Relaxed structures: Cmcm Gd3NbO7(100) on F-43m InP(110)

1 cell of Gd3NbO7(100) on 3 of InP(110), with [001] along [1-1-2]; the film is strained by −3.3% and −4.0% in the plane and +5.1% along its normal. The learned potential PET-MAD placed the film on the substrate, for up to three pairs of terminations. DFT then relaxed up to 6 Å on each side of the interface, with the rest of the substrate held and the rest of the film rigid, and the same atoms of each slab alone.

The interface (30 Gd, 33 In, 10 Nb, 70 O and 33 P atoms), relaxed in r2SCAN+rVV10:
176
Lattice="4.162 5.886 0 -8.3241 5.886 0 0 0 56" pbc="T T F"
P -2.083 4.235 6.836
P 2.079 4.235 6.836
P -2.083 10.121 6.836
In -4.165 5.468 7.497
In -0.003 5.468 7.497
In -4.165 11.354 7.497
In -2.078 2.93 9.056
In -6.24 8.816 9.056
In -2.078 8.816 9.056
P 0.002 1.466 9.156
P -4.16 7.352 9.156
P 0.002 7.352 9.156
P -2.08 4.383 11.19
P 2.082 4.383 11.19
In -4.16 5.865 11.25
In 0.002 5.865 11.25
P -2.08 10.269 11.19
In -4.16 11.752 11.25
P 0 1.472 13.296
In -2.081 2.943 13.296
In 2.081 2.943 13.296
P -4.162 7.357 13.296
P 0 7.357 13.296
In -2.081 8.829 13.296
In 0 0 15.377
P -6.243 4.414 15.377
P -2.081 4.415 15.377
P 2.081 4.415 15.377
In -4.162 5.886 15.377
In 0 5.886 15.377
P 0 1.472 17.458
In -2.081 2.943 17.458
In 2.081 2.943 17.458
P -4.162 7.357 17.458
P 0 7.357 17.458
In -2.081 8.829 17.458
In 0 0 19.539
P -6.243 4.414 19.539
P -2.081 4.415 19.539
P 2.081 4.415 19.539
In -4.162 5.886 19.539
In 0 5.886 19.539
P 0 1.472 21.62
In -2.081 2.943 21.62
In 2.081 2.943 21.62
P -4.162 7.357 21.62
P 0 7.357 21.62
In -2.081 8.829 21.62
P -2.093 4.441 23.645
P 2.059 4.444 23.673
In -4.186 5.895 23.71
In -0.026 5.915 23.701
In -4.149 11.758 23.702
P -2.086 10.268 23.757
In -2.064 2.913 25.651
In 2.098 2.981 25.74
P 0.019 1.485 25.785
P -4.184 7.359 25.801
P -0.044 7.44 25.769
In -2.153 8.916 25.96
In 0.073 5.694 27.591
P -2.1 4.384 27.673
In -4.215 5.739 27.779
In 4.067 5.82 27.792
P 2.095 4.234 27.915
P -2.166 10.254 28.176
O -3.503 6.788 29.423
O -0.714 0.822 29.773
Gd -4.233 8.756 29.801
Gd -1.127 3.076 29.896
O 0.397 4.466 30.587
O -6.202 8.016 30.587
O -2.559 3.752 31.366
Gd -2.649 6.174 31.37
O -5.127 10.258 31.444
O -2.903 8.592 31.546
Nb 1.461 3.424 31.724
Nb 3.557 6.285 31.688
O -0.186 2.286 31.875
O -0.678 7.016 31.919
Gd -0.676 9.21 32.031
O -4.59 5.519 32.068
O 2.185 6.672 32.837
O -7.585 5.769 32.858
O 0.511 4.194 33.417
O -5.927 8.463 33.378
Gd -3.89 9.42 33.431
Gd -1.543 3.175 33.481
Gd -5.575 6.281 33.804
Gd 0.133 6.34 33.796
O -3.644 2.819 34.112
O -1.805 9.748 34.139
O -1.934 5.269 34.165
O -3.567 7.406 34.342
Gd 1.454 3.371 35.334
O -0.774 2.619 35.563
O -4.376 5.247 35.616
O 1.403 5.693 35.599
Nb -2.722 6.29 35.611
O -6.832 6.933 35.604
O -1.053 7.316 35.623
Nb -0.643 9.228 35.634
O -4.67 9.992 35.576
Gd 3.53 6.295 36.036
O -3.629 2.804 37.157
O -1.84 5.352 37.175
O -3.594 7.232 37.162
O -1.795 9.777 37.167
Gd -5.703 6.195 37.371
Gd 0.27 6.379 37.376
Gd -1.487 3.22 37.682
Gd -3.942 9.358 37.676
O 0.55 4.338 38.123
O -7.746 5.744 38.108
O 2.299 6.835 38.134
O -5.975 8.23 38.131
Gd -2.717 6.291 39.181
Gd -0.639 9.234 39.185
O -0.205 2.311 39.534
Nb 1.447 3.341 39.483
O -2.596 3.965 39.485
O -4.854 5.606 39.484
Nb 3.533 6.282 39.484
O -0.58 6.972 39.48
O -2.836 8.614 39.486
O -5.223 10.258 39.54
O 0.568 4.289 41.065
O -7.791 5.747 41.06
O 2.367 6.834 41.07
O -6.002 8.295 41.078
Gd -1.541 3.252 41.274
Gd -3.892 9.322 41.279
Gd -5.649 6.163 41.585
Gd 0.221 6.414 41.579
O -3.583 2.801 42.011
O -1.813 5.287 42.035
O -3.612 7.281 42.026
O -1.863 9.777 42.037
Gd 1.445 3.348 43.085
Gd 3.523 6.291 43.088
O -0.692 2.663 43.387
O -4.367 5.253 43.437
O 1.326 5.67 43.389
Nb -2.715 6.284 43.386
O -6.758 6.908 43.389
O -1.061 7.315 43.443
Nb -0.629 9.226 43.387
O -4.742 9.915 43.383
O -3.558 2.913 44.868
O -1.827 5.333 44.901
O -3.608 7.247 44.921
O -1.857 9.687 44.921
Gd -5.717 6.104 45.176
Gd 0.357 6.5 45.232
Gd -3.959 9.381 45.436
Gd -1.485 3.224 45.508
O 2.5 6.888 45.629
O -7.746 5.7 45.843
O -6.12 8.241 45.782
O 0.443 4.457 46.2
Gd -2.714 6.258 46.808
O -0.754 7.163 46.922
O -4.783 5.623 47.044
O -5.249 10.214 47.118
Nb 1.419 3.227 47.214
Gd -0.794 9.317 47.24
Nb 3.531 6.292 47.297
O -2.561 3.965 47.356
O -3.058 8.573 47.489
O -0.3 2.343 47.564
O 1.952 6.497 48.326
O -7.882 5.671 48.755
Gd -4.221 9.523 48.924
Gd -2.389 2.626 48.989
O 2.055 2.97 48.983
O -0.17 8.913 49.306

The strained slab of Cmcm Gd3NbO7(100) alone (30 Gd, 10 Nb and 70 O atoms), relaxed in r2SCAN+rVV10:
110
Lattice="4.162 5.886 0 -8.3241 5.886 0 0 0 33.6" pbc="T T F"
O -3.126 6.694 6.799
Gd -1.204 2.974 7.25
Gd -4.134 8.433 7.205
O 3.01 6.689 7.275
O 0.467 4.29 7.628
O -6.132 7.912 7.857
O -2.519 3.73 8.7
O -5.117 10.191 8.728
Gd -2.449 6.139 8.764
Nb 1.468 3.381 8.945
O -2.811 8.548 8.901
O -0.207 2.279 9.118
Nb 3.482 6.236 9.051
O -0.45 7.048 9.219
O -4.45 5.535 9.394
Gd -0.609 9.237 9.445
O -7.434 5.705 9.906
O 0.568 4.226 10.61
O 2.446 6.649 10.565
O -5.915 8.449 10.638
Gd -3.873 9.435 10.728
Gd -1.478 3.183 10.826
Gd -5.555 6.287 11.065
Gd 0.229 6.362 11.147
O -3.591 2.85 11.44
O -1.786 9.764 11.441
O -1.87 5.308 11.451
O -3.548 7.432 11.653
Gd 1.498 3.354 12.611
O -0.717 2.67 12.887
O -4.35 5.266 12.908
Nb -2.701 6.312 12.911
O -6.828 6.912 12.87
O -1.021 7.332 12.919
O -4.64 10.006 12.853
O 1.392 5.623 12.953
Nb -0.636 9.253 12.96
Gd 3.512 6.316 13.285
O -3.621 2.828 14.462
O -1.831 5.376 14.48
O -3.585 7.256 14.467
O -1.786 9.801 14.472
Gd -5.694 6.219 14.676
Gd 0.279 6.403 14.68
Gd -1.479 3.244 14.987
Gd -3.933 9.382 14.981
O 0.559 4.362 15.427
O -7.737 5.768 15.413
O 2.308 6.858 15.439
O -5.966 8.254 15.436
Gd -2.708 6.315 16.486
Gd -0.63 9.258 16.49
O -0.196 2.334 16.839
Nb 1.455 3.365 16.788
O -2.587 3.989 16.79
O 3.109 4.396 16.845
O -4.845 5.63 16.789
Nb 3.542 6.306 16.789
O -0.571 6.996 16.785
O -2.827 8.637 16.791
O 0.577 4.313 18.37
O -7.783 5.771 18.365
O 2.376 6.858 18.375
O -5.993 8.319 18.383
Gd -1.532 3.276 18.579
Gd -3.883 9.346 18.583
Gd -5.641 6.187 18.89
Gd 0.229 6.438 18.884
O -3.575 2.825 19.316
O -1.804 5.311 19.339
O -3.603 7.305 19.33
O -1.854 9.801 19.342
Gd 1.454 3.372 20.39
Gd 3.532 6.315 20.393
O -0.683 2.687 20.692
O -4.358 5.277 20.742
O 1.335 5.694 20.694
Nb -2.707 6.308 20.691
O -6.749 6.932 20.693
O -1.053 7.339 20.748
Nb -0.621 9.249 20.692
O -4.733 9.939 20.688
O -3.55 2.937 22.173
O -1.818 5.357 22.206
O -3.6 7.271 22.226
O -1.848 9.711 22.226
Gd -5.709 6.128 22.481
Gd 0.366 6.524 22.537
Gd -3.951 9.405 22.741
Gd -1.477 3.248 22.813
O 2.508 6.911 22.934
O -7.738 5.724 23.148
O -6.112 8.265 23.087
O 0.452 4.481 23.505
Gd -2.706 6.282 24.113
O -0.745 7.187 24.227
O -4.774 5.647 24.349
O -5.24 10.238 24.423
Nb 1.428 3.251 24.519
Gd -0.785 9.341 24.545
Nb 3.54 6.316 24.602
O -2.552 3.989 24.661
O -3.049 8.597 24.794
O -0.292 2.367 24.869
O 1.961 6.521 25.631
O -7.873 5.695 26.06
Gd -4.212 9.546 26.229
Gd -2.38 2.65 26.294
O 2.064 2.994 26.288
O -0.161 8.937 26.611

The strained slab of Cmcm Gd3NbO7(100) alone (30 Gd, 10 Nb and 70 O atoms), relaxed in r2SCAN+rVV10:
110
Lattice="4.162 5.886 0 -8.3241 5.886 0 0 0 32" pbc="T T F"
Gd 1.679 2.97 6.493
Gd -0.983 9.259 6.492
O -4.656 5.476 6.778
O -7.126 6.752 6.777
O -2.803 8.102 6.786
O -4.824 10.013 6.783
O 0.5 3.801 8
Nb -5.89 6.115 8.034
O 0.198 8.429 7.999
Nb -3.814 9.059 8.042
O -5.446 8.006 8.207
O -2.181 10.112 8.206
O -1.706 5.361 8.447
O 2.405 6.869 8.448
Gd -1.732 3.172 8.625
Gd 0.349 6.116 8.626
O -4.763 5.588 9.746
O -7.024 6.643 9.748
O -2.938 8.172 9.754
O -4.688 9.946 9.753
Gd 1.605 3.02 9.97
Gd -0.907 9.211 9.969
Gd -2.669 6.045 10.275
Gd 3.367 6.186 10.276
O -0.535 2.729 10.616
O -2.928 3.615 10.615
O 1.162 5.134 10.614
O -0.465 7.098 10.614
Gd -5.897 6.116 11.801
Gd -3.813 9.057 11.819
O -6.004 8.399 12.024
O -1.622 9.721 12.022
Nb -1.731 3.173 12.121
O -1.314 5.082 12.065
Nb 0.35 6.114 12.126
O -3.741 6.795 12.098
O 2.01 7.152 12.067
O -3.89 11.318 12.1
O -0.558 2.66 13.641
O -2.915 3.687 13.628
O 1.248 5.197 13.623
O -0.553 7.029 13.633
Gd -2.64 6.021 13.837
Gd 3.339 6.214 13.842
Gd 1.57 3.039 14.148
Gd -0.873 9.192 14.142
O -4.649 5.6 14.598
O -7.129 6.631 14.588
O -2.896 8.098 14.574
O -4.738 10.036 14.6
Gd -1.735 3.174 15.648
Gd 0.345 6.12 15.651
O -1.802 5.418 15.95
Nb -5.89 6.118 15.949
O 2.497 6.818 15.946
O 0.498 3.836 15.951
O -5.469 8.019 16
O 0.197 8.398 15.952
Nb -3.806 9.057 15.95
O -2.149 10.101 16.006
O -4.72 5.603 17.544
O -7.077 6.63 17.531
O -2.914 8.14 17.526
O -4.715 9.972 17.536
Gd 1.522 3.078 17.74
Gd -0.823 9.157 17.745
Gd 3.289 6.249 18.045
Gd -2.592 5.982 18.051
O -0.487 2.657 18.5
O -2.967 3.688 18.492
O 1.266 5.154 18.477
O -0.576 7.093 18.503
Gd -5.897 6.117 19.551
Gd -3.817 9.063 19.554
O -1.665 9.761 19.849
Nb -1.728 3.175 19.852
O -1.307 5.076 19.903
Nb 0.356 6.114 19.853
O -3.664 6.779 19.855
O 2.013 7.158 19.909
O -5.964 8.361 19.853
O -3.965 11.341 19.855
O -0.511 2.709 21.384
O -2.95 3.641 21.38
O 1.193 5.117 21.378
O -0.49 7.113 21.38
Gd -2.704 6.072 21.716
Gd 3.403 6.165 21.717
Gd 1.66 2.98 21.932
Gd -0.958 9.251 21.927
O -4.728 5.582 22.318
O -7.064 6.655 22.323
O -2.91 8.138 22.33
O -4.708 9.98 22.322
Gd -1.731 3.175 23.246
Gd 0.349 6.117 23.247
O -1.665 5.335 23.484
O 2.36 6.902 23.482
O -5.435 8.003 23.74
O -2.175 10.113 23.738
O 0.515 3.793 23.907
Nb -5.893 6.118 23.918
O 0.182 8.441 23.907
Nb -3.81 9.066 23.917
O -7.095 6.783 25.241
O -4.843 9.971 25.242
O -4.701 5.453 25.251
O -2.79 8.162 25.258
Gd 1.692 2.962 25.373
Gd -0.989 9.27 25.375

The strained slab of Cmcm Gd3NbO7(100) alone (30 Gd, 10 Nb and 70 O atoms), relaxed in r2SCAN+rVV10:
110
Lattice="4.162 5.886 0 -8.3241 5.886 0 0 0 32" pbc="T T F"
Gd 1.813 3.596 6.536
O -5.592 7.139 6.463
O -4.627 10.494 6.608
Gd -3.645 5.971 7.022
O -2.957 8.194 7.112
O 0.455 2.116 7.808
O -3.652 3.733 7.762
O 0.691 4.852 7.892
O -6.373 5.016 8.037
Nb -3.689 9.619 7.995
Gd 0.211 7.169 8.132
O -1.776 5.983 8.194
Nb -6.362 6.934 8.211
O -5.45 8.767 8.356
Gd -1.406 3.768 8.488
O -1.987 1.665 8.636
O -4.457 6.343 8.986
O -4.566 10.722 9.722
Gd -4.938 4.169 9.773
O -2.765 8.974 9.77
Gd 1.694 3.824 10.01
O -6.724 7.281 10.122
Gd -2.557 6.821 10.187
Gd -0.744 1.04 10.293
O -0.369 7.8 10.301
O -0.454 3.477 10.574
O -2.853 4.462 10.558
O 1.345 5.822 10.871
Gd -3.693 9.836 11.715
O -5.653 4.705 11.91
O -3.728 7.491 11.946
O -2.123 2.14 12.021
O -1.282 5.952 12.003
Nb 0.414 6.946 12.033
Nb -1.706 4.038 12.06
O -8.045 6.168 12.144
O -5.878 9.215 12.073
Gd -5.922 6.954 12.276
O -0.533 3.521 13.593
O -2.89 4.548 13.58
O 1.273 6.058 13.575
O -0.528 7.89 13.585
Gd -0.798 1.189 13.793
Gd -2.615 6.883 13.789
Gd 1.595 3.9 14.1
Gd -5.01 4.168 14.093
O -4.625 6.461 14.549
O -7.104 7.492 14.54
O -2.871 8.959 14.526
O -4.713 10.897 14.552
Gd -1.711 4.035 15.599
Gd 0.37 6.981 15.602
O -1.64 1.793 15.898
O -3.94 3.373 15.904
O 0.523 4.697 15.903
O -1.777 6.279 15.901
Nb -5.866 6.979 15.901
Nb -3.781 9.918 15.902
O -6.286 5.076 15.957
O -5.445 8.88 15.952
O -4.695 6.464 17.496
O -7.052 7.491 17.483
O -2.89 9.001 17.478
O -4.69 10.833 17.488
Gd 1.547 3.939 17.692
Gd -4.96 4.132 17.696
Gd -0.848 1.225 17.997
Gd -2.567 6.843 18.003
O -2.942 4.549 18.443
O 1.291 6.016 18.429
O -0.463 3.518 18.452
O -0.551 7.954 18.455
Gd -5.873 6.978 19.502
Gd -3.792 9.924 19.506
O 0.222 0.43 19.807
Nb -1.704 4.036 19.804
O -5.802 4.736 19.801
Nb 0.381 6.975 19.805
O -3.639 7.64 19.806
O -5.939 9.222 19.805
O -2.124 2.133 19.86
O -1.282 5.937 19.855
O -0.495 3.515 21.34
O -2.937 4.552 21.315
O 1.272 6.009 21.334
O -0.515 7.969 21.314
Gd -0.788 1.18 21.593
Gd -2.794 7.013 21.639
Gd -5.132 4.252 21.872
O -4.958 6.521 22.029
O -3.036 9.206 22.059
Gd 1.611 3.901 22.226
O 0.926 1.666 22.903
O 3.494 5.294 22.906
Gd -1.72 4.154 23.196
Gd 0.26 6.96 23.198
O -1.767 6.291 23.361
O -1.829 1.921 23.6
O -5.27 8.774 23.631
O 0.38 4.774 23.735
O -3.941 3.411 23.806
O -6.248 5.042 23.77
Nb -5.619 6.946 23.983
Nb -3.657 9.698 24.008
Gd -0.315 0.847 24.642
O -4.25 6.161 24.975
O -2.461 8.693 25.023
Gd -5.013 4.188 25.348
O -6.72 7.172 25.467
O -4.264 10.668 25.477
